Relaxed surfaces of K2MgSnSe4 (I-42m)

Miller indices refer to the conventional cell with roughly a = 8.1 Å, c = 6.7 Å. A slab's termination, or an adsorbate's site, needn't be the most stable one. Unless it was free, the lattice is the bulk crystal's, which may come from another functional.

A (101) slab with K4Se8Sn2 beyond the crystal's formula (K12Mg4Se24Sn6), relaxed in r2SCAN+rVV10:
46
Lattice="8.0372 0 0 0 10.5345 0 0 0 31.1474" pbc="T T F"
K 4.336 0.233 7.732
Se 5.121 3.252 8.014
Se 1.913 6.725 8.759
Se 7.024 10.001 9.436
K 7.849 3.162 9.817
Sn 3.999 3.123 10.187
Sn 0.084 7.951 10.303
K 4.196 8.37 10.52
Se 2.624 0.978 10.558
Se 2.324 5.191 10.564
Se 6.544 6.067 10.893
Se 5.313 3.036 12.381
Se 1.34 8.261 12.507
K 7.95 0.83 12.691
Mg 3.903 0.894 12.891
Mg 8.007 6.076 13.031
K 4.043 6.186 13.151
Se 1.356 3.891 13.438
Se 5.341 9.266 13.444
Se 2.563 0.771 15.137
Se 6.647 6.04 15.276
K 3.999 3.931 15.574
Sn 8.025 3.931 15.574
Sn 3.934 9.198 15.574
K 7.982 9.198 15.574
Se 6.647 1.821 15.872
Se 2.563 7.091 16.011
Se 1.356 3.97 17.71
Se 5.341 9.13 17.703
K 4.043 1.675 17.996
Mg 8.007 1.785 18.116
Mg 3.903 6.967 18.257
K 7.95 7.031 18.457
Se 1.34 10.135 18.64
Se 5.313 4.825 18.766
Se 6.544 1.794 20.255
Se 2.324 2.67 20.584
Se 2.624 6.883 20.589
K 4.196 10.025 20.627
Sn 0.084 10.445 20.844
Sn 3.999 4.738 20.961
K 7.849 4.699 21.331
Se 7.024 8.395 21.711
Se 1.913 1.136 22.389
Se 5.121 4.609 23.134
K 4.336 7.628 23.415

A (101) slab with MgSe8Sn beyond the crystal's formula (K6Mg4Se20Sn4), relaxed in r2SCAN+rVV10:
34
Lattice="8.0372 0 0 0 10.5345 0 0 0 30.4108" pbc="T T F"
Se 0.513 3.852 9.394
Se 6.329 3.217 9.585
Se 5.133 5.1 10.273
Se 1.43 10.023 10.501
Mg 1.002 1.922 11.013
Se 2.682 6.949 12.259
K 4.13 10.112 12.32
Se 6.816 1.598 12.416
K 7.977 5.198 12.368
Sn 3.965 4.89 12.639
Sn 0.079 9.912 12.621
Se 2.69 2.684 12.937
Se 6.573 7.976 13.027
Se 5.445 4.731 14.695
Se 1.402 10.002 14.803
K 0.123 2.594 15.205
Mg 4.105 2.594 15.205
K 3.997 7.861 15.205
Mg 7.999 7.861 15.205
Se 1.402 5.72 15.608
Se 5.445 0.456 15.716
Se 6.573 7.747 17.384
Se 2.69 2.503 17.474
Sn 3.965 0.297 17.771
Sn 0.079 5.81 17.79
Se 6.816 3.59 17.995
K 7.977 10.524 18.043
K 4.13 5.61 18.091
Se 2.682 8.773 18.152
Mg 1.002 3.265 19.397
Se 1.43 5.699 19.909
Se 5.133 0.088 20.138
Se 6.329 1.971 20.826
Se 0.513 1.336 21.017

A (101) slab with MgSe8Sn beyond the crystal's formula (K6Mg4Se20Sn4, net moment 2 μB), relaxed in r2SCAN+rVV10:
34
Lattice="8.0372 0 0 0 10.5345 0 0 0 30.4108" pbc="T T F"
Se 0.511 3.821 9.385
Se 6.345 3.154 9.616
Se 5.139 5.049 10.285
Se 1.433 10.011 10.501
Mg 1.024 1.908 11.02
Se 2.71 6.944 12.179
K 4.127 10.108 12.328
Se 6.826 1.61 12.405
K 7.991 5.214 12.361
Sn 3.951 4.886 12.645
Sn 0.077 9.902 12.615
Se 2.687 2.676 12.945
Se 6.559 7.978 13.025
Se 5.433 4.737 14.695
Se 1.388 10.004 14.801
K 0.108 2.594 15.205
Mg 4.106 2.594 15.205
K 3.955 7.861 15.205
Mg 7.983 7.861 15.205
Se 1.388 5.718 15.61
Se 5.433 0.45 15.716
Se 6.559 7.744 17.386
Se 2.687 2.511 17.466
Sn 3.951 0.301 17.766
Sn 0.077 5.82 17.796
Se 6.826 3.577 18.005
K 4.127 5.614 18.083
K 7.991 10.508 18.05
Se 2.71 8.778 18.232
Mg 1.024 3.28 19.391
Se 1.433 5.712 19.909
Se 5.139 0.139 20.125
Se 6.345 2.034 20.795
Se 0.511 1.367 21.026

A (101) slab with K8Se12Sn4 beyond the crystal's formula (K12Mg2Se20Sn6), relaxed in r2SCAN+rVV10:
40
Lattice="8.0372 0 0 0 10.5345 0 0 0 31.1474" pbc="T T F"
K 7.988 3.426 8.078
Se 1.85 0.737 8.34
Se 5.175 3.106 9.775
Sn 3.08 1.806 10.183
K 4.158 6.183 10.38
K 7.431 0.943 10.458
Se 5.542 9.012 10.715
Se 1.558 3.893 10.86
Se 2.75 0.737 12.573
Se 6.824 5.987 12.645
Sn 4.276 9.149 12.835
K 0.132 9.06 12.889
K 4.265 3.981 13.04
Sn 0.11 3.944 13.055
Se 2.806 7.111 13.314
Se 6.84 1.787 13.443
Se 1.605 3.912 15.129
Se 5.543 9.188 15.05
Mg 0.255 1.729 15.574
K 4.226 1.729 15.574
K 0.145 6.997 15.574
Mg 4.182 6.997 15.574
Se 1.605 10.081 16.018
Se 5.543 4.805 16.097
Se 6.84 1.672 17.704
Se 2.806 6.882 17.834
Sn 0.11 10.049 18.092
K 4.265 10.012 18.107
Sn 4.276 4.844 18.313
K 0.132 4.933 18.258
Se 6.824 8.006 18.502
Se 2.75 2.721 18.575
Se 1.558 10.1 20.288
Se 5.542 4.981 20.432
K 7.431 2.515 20.689
K 4.158 7.81 20.767
Sn 3.08 1.653 20.965
Se 5.175 0.352 21.373
Se 1.85 2.721 22.807
K 7.988 0.033 23.069

A (101) slab with Se2 beyond the crystal's formula (K8Mg4Se18Sn4), relaxed in r2SCAN+rVV10:
34
Lattice="8.0372 0 0 0 10.5345 0 0 0 26.8585" pbc="T T F"
Se 7.777 8.501 7.881
K 0.17 1.142 8.136
Se 5.603 9.365 8.457
Se 1.3 4.105 8.709
Mg 0.584 6.506 9.218
Se 2.83 0.708 10.223
K 4.049 3.978 10.491
Sn 4.165 9.202 10.68
Se 6.649 6.001 10.765
Sn 0.037 3.915 10.92
Se 2.644 7.123 11.045
K 0.097 9.469 10.997
Se 6.694 1.825 11.217
Se 5.379 9.11 12.912
Se 1.521 3.864 12.975
Mg 0.086 1.729 13.429
K 4.068 1.729 13.429
K 0.088 6.997 13.429
Mg 3.966 6.997 13.429
Se 5.379 4.883 13.946
Se 1.521 10.129 13.883
Se 6.694 1.633 15.642
Se 2.644 6.87 15.814
K 0.097 4.524 15.861
Sn 0.037 10.078 15.939
Se 6.649 7.992 16.093
Sn 4.165 4.791 16.178
K 4.049 10.015 16.368
Se 2.83 2.75 16.635
Mg 0.584 7.487 17.641
Se 1.3 9.888 18.149
Se 5.603 4.628 18.401
K 0.17 2.316 18.723
Se 7.777 5.492 18.977

A (101) slab with Se4 beyond the crystal's formula (K8Mg4Se20Sn4), relaxed in r2SCAN+rVV10:
36
Lattice="8.0372 0 0 0 10.5345 0 0 0 30.4108" pbc="T T F"
Se 6.636 3.797 8.942
Se 0.872 4.089 9.501
K 4.146 1.964 9.922
Se 5.208 5.225 10.221
Se 1.46 10.205 10.533
Mg 0.683 2.053 10.972
Se 2.74 6.939 12.162
Se 6.626 1.596 12.36
K 7.992 5.259 12.4
Sn 3.996 4.878 12.586
Sn 0.032 10.004 12.637
K 3.992 10.016 12.649
Se 2.633 2.696 12.893
Se 6.582 8.017 13.012
Se 5.388 4.718 14.699
Se 1.362 10.031 14.813
Mg 4.005 2.594 15.205
K 8.023 2.594 15.205
K 3.956 7.861 15.205
Mg 7.986 7.861 15.205
Se 1.362 5.691 15.598
Se 5.388 0.469 15.711
Se 6.582 7.705 17.399
Se 2.633 2.492 17.518
Sn 3.996 0.309 17.824
Sn 0.032 5.718 17.774
K 3.992 5.706 17.762
K 7.992 10.464 18.011
Se 6.626 3.592 18.051
Se 2.74 8.783 18.249
Mg 0.683 3.135 19.439
Se 1.46 5.517 19.877
Se 5.208 10.497 20.19
K 4.146 3.224 20.489
Se 0.872 1.099 20.91
Se 6.636 1.39 21.468

A (101) slab with K2Se4Sn2 beyond the crystal's formula (K10Mg4Se20Sn6, net moment 2 μB), relaxed in r2SCAN+rVV10:
40
Lattice="8.0372 0 0 0 10.5345 0 0 0 31.1474" pbc="T T F"
Se 6.244 5.933 8.501
Sn 6.682 8.399 8.846
Se 0.974 8.35 9.902
K 3.636 6.622 10.187
K 0.448 1.051 10.328
Mg 7.965 5.996 10.412
Se 5.158 9.68 10.577
Se 1.54 4.036 10.805
Se 6.752 5.993 12.705
Se 2.716 0.78 12.811
K 4.199 3.872 12.867
Sn 0.231 3.977 13.018
K 0.113 9.203 12.955
Sn 4.123 9.276 12.998
Se 6.922 1.84 13.317
Se 2.853 7.09 13.346
Se 1.616 3.938 15.133
Se 5.609 9.179 15.069
Mg 0.282 1.729 15.574
K 4.302 1.729 15.574
K 0.226 6.997 15.574
Mg 4.252 6.997 15.574
Se 1.616 10.055 16.014
Se 5.609 4.814 16.078
Se 6.922 1.619 17.831
Se 2.853 6.903 17.802
Sn 4.123 4.717 18.149
Sn 0.231 10.016 18.129
K 0.113 4.79 18.192
Se 2.716 2.679 18.337
K 4.199 10.121 18.281
Se 6.752 8 18.442
Se 1.54 9.957 20.342
Se 5.158 4.313 20.571
Mg 7.965 7.997 20.735
K 0.448 2.407 20.819
K 3.636 7.371 20.96
Se 0.974 5.643 21.246
Sn 6.682 5.594 22.301
Se 6.244 8.06 22.646

A (101) slab with K2Se10Sn2 beyond the crystal's formula (K10Mg4Se26Sn6), relaxed in r2SCAN+rVV10:
46
Lattice="8.0372 0 0 0 10.5345 0 0 0 32.0543" pbc="T T F"
Se 1.149 4.372 8.914
Se 5.294 8.133 8.955
Se 2.6 6.3 9.196
K 4.21 3.494 9.786
Se 2.625 0.724 10.346
K 7.968 9.429 10.392
Sn 4.021 9.295 10.772
Se 6.118 6.039 10.94
Se 6.7 1.854 11.145
Sn 7.823 4.128 11.102
Se 2.299 7.248 11.37
Se 5.284 9.188 12.968
Se 1.359 3.946 13.066
K 3.979 1.821 13.285
Mg 0.009 1.707 13.396
Mg 4.142 6.876 13.364
K 7.903 7.125 13.545
Se 5.491 4.768 13.895
Se 1.363 10.063 13.857
Se 6.645 1.619 15.602
Se 2.693 6.904 15.57
K 0.067 4.795 16.027
Sn 4.051 4.795 16.027
Sn 0.004 10.062 16.027
K 3.995 10.062 16.027
Se 2.693 2.686 16.484
Se 6.645 7.972 16.453
Se 5.491 4.822 18.159
Se 1.363 10.062 18.197
K 7.903 2.465 18.509
Mg 4.142 2.714 18.69
Mg 0.009 7.883 18.659
K 3.979 7.769 18.77
Se 1.359 5.644 18.988
Se 5.284 0.402 19.086
Se 2.299 2.342 20.684
Se 6.7 7.737 20.909
Sn 7.823 5.462 20.952
Se 6.118 3.551 21.114
Sn 4.021 0.295 21.283
K 7.968 0.161 21.662
Se 2.625 8.867 21.708
K 4.21 6.096 22.269
Se 2.6 3.291 22.859
Se 5.294 1.458 23.099
Se 1.149 5.218 23.14

A (101) slab with K6Se10Sn2 beyond the crystal's formula (K10Mg2Se18Sn4), relaxed in r2SCAN+rVV10:
34
Lattice="8.0372 0 0 0 10.5345 0 0 0 26.8585" pbc="T T F"
K 7.193 1.198 8.073
Se 1.923 9.975 8.185
K 0.983 6.768 8.393
Se 1.389 3.563 8.658
Se 6.098 8.6 8.7
Se 3.225 0.486 9.798
K 4.08 4.118 10.532
Sn 4.531 8.899 10.625
Se 6.792 5.97 10.712
Sn 0.127 3.861 10.784
K 0.335 9.441 10.994
Se 6.652 1.81 11.23
Se 2.825 7.088 11.177
Se 1.58 3.761 12.901
Se 5.581 9.162 12.942
Mg 0.023 1.729 13.429
K 4.153 1.729 13.429
K 0.245 6.997 13.429
Mg 4.201 6.997 13.429
Se 5.581 4.831 13.916
Se 1.58 10.232 13.957
Se 6.652 1.649 15.629
Se 2.825 6.905 15.682
K 0.335 4.552 15.864
Se 6.792 8.024 16.147
Sn 0.127 10.132 16.074
Sn 4.531 5.094 16.234
K 4.08 9.875 16.326
Se 3.225 2.972 17.06
Se 6.098 5.393 18.158
Se 1.389 10.43 18.201
K 0.983 7.225 18.465
Se 1.923 4.018 18.674
K 7.193 2.261 18.786

A (101) slab with K6Se10Sn2 beyond the crystal's formula (K10Mg2Se18Sn4, net moment 2 μB), relaxed in r2SCAN+rVV10:
34
Lattice="8.0372 0 0 0 10.5345 0 0 0 26.8585" pbc="T T F"
K 7.211 1.031 8.076
Se 1.974 9.903 8.103
K 1.12 6.741 8.361
Se 1.346 3.521 8.612
Se 6.111 8.224 8.816
Se 3.285 0.446 9.741
K 4.049 4.08 10.505
Sn 4.482 8.88 10.645
Sn 0.101 3.843 10.732
Se 6.757 6 10.718
K 0.402 9.472 10.946
Se 6.619 1.809 11.217
Se 2.797 7.056 11.209
Se 1.528 3.768 12.868
Se 5.576 9.164 12.928
K 4.103 1.729 13.429
Mg 8.018 1.729 13.429
K 0.239 6.997 13.429
Mg 4.209 6.997 13.429
Se 5.576 4.829 13.93
Se 1.528 10.225 13.99
Se 6.619 1.65 15.642
Se 2.797 6.937 15.649
K 0.402 4.521 15.912
Se 6.757 7.993 16.141
Sn 0.101 10.15 16.127
Sn 4.482 5.113 16.214
K 4.049 9.913 16.354
Se 3.285 3.013 17.117
Se 6.111 5.769 18.042
Se 1.346 10.472 18.246
K 1.12 7.252 18.498
K 7.211 2.428 18.783
Se 1.974 4.09 18.755

A (101) slab with Mg2Se6Sn4 beyond the crystal's formula (K8Mg6Se22Sn8), relaxed in r2SCAN+rVV10:
44
Lattice="8.0372 0 0 0 10.5345 0 0 0 31.1474" pbc="T T F"
Se 2.903 0.699 8.275
Sn 2.942 3.329 8.562
K 4.679 6.525 9.472
Se 1.597 7.983 9.489
Se 5.186 3.283 9.857
Sn 0.95 10.469 9.901
Mg 4.457 0.909 10.359
Se 1.178 3.899 10.779
Se 5.596 9.194 10.919
Mg 0.804 6.41 11.217
Se 2.579 0.684 12.32
Se 6.66 6.067 12.592
K 3.871 4.056 12.777
Sn 3.954 9.119 12.83
Sn 7.802 3.802 12.926
K 7.917 9.465 13.108
Se 2.453 7.086 13.302
Se 6.352 1.795 13.386
Se 1.191 3.837 15.054
Se 5.129 9.159 15.097
K 3.741 1.729 15.574
Mg 7.763 1.729 15.574
Mg 3.79 6.997 15.574
K 7.8 6.997 15.574
Se 5.129 4.834 16.05
Se 1.191 10.156 16.094
Se 6.352 1.663 17.761
Se 2.453 6.907 17.845
K 7.917 4.528 18.039
Sn 7.802 10.191 18.221
Sn 3.954 4.874 18.318
K 3.871 9.937 18.371
Se 6.66 7.926 18.556
Se 2.579 2.775 18.827
Mg 0.804 7.583 19.931
Se 5.596 4.799 20.228
Se 1.178 10.094 20.368
Mg 4.457 2.55 20.788
Sn 0.95 3.524 21.246
Se 5.186 0.176 21.291
Se 1.597 6.01 21.658
K 4.679 7.468 21.676
Sn 2.942 0.13 22.585
Se 2.903 2.76 22.873

A (101) slab with K3Se4Sn beyond the crystal's formula (K5MgSe8Sn2, net moment 1 μB), relaxed in r2SCAN+rVV10:
16
Lattice="6.6252 0 0 -1.7501 6.3898 0 0 0 25.9516" pbc="T T F"
K 2.217 3.218 7.886
Se 0.977 6.177 8.254
Se 4.111 5.112 10.077
Sn -0.006 5.137 10.346
K 4.232 1.782 10.454
Se 0.844 2.73 10.736
Se 0.85 6.156 12.538
K 5.949 0.539 12.976
Mg 1.77 3.745 12.976
Se 4.338 3.494 13.413
Se 1.036 2.584 15.216
K -0.774 5.601 15.497
Sn 3.582 2.401 15.606
Se 2.47 6.365 15.874
Se 4.325 3.623 17.698
K 1.143 4.038 18.066
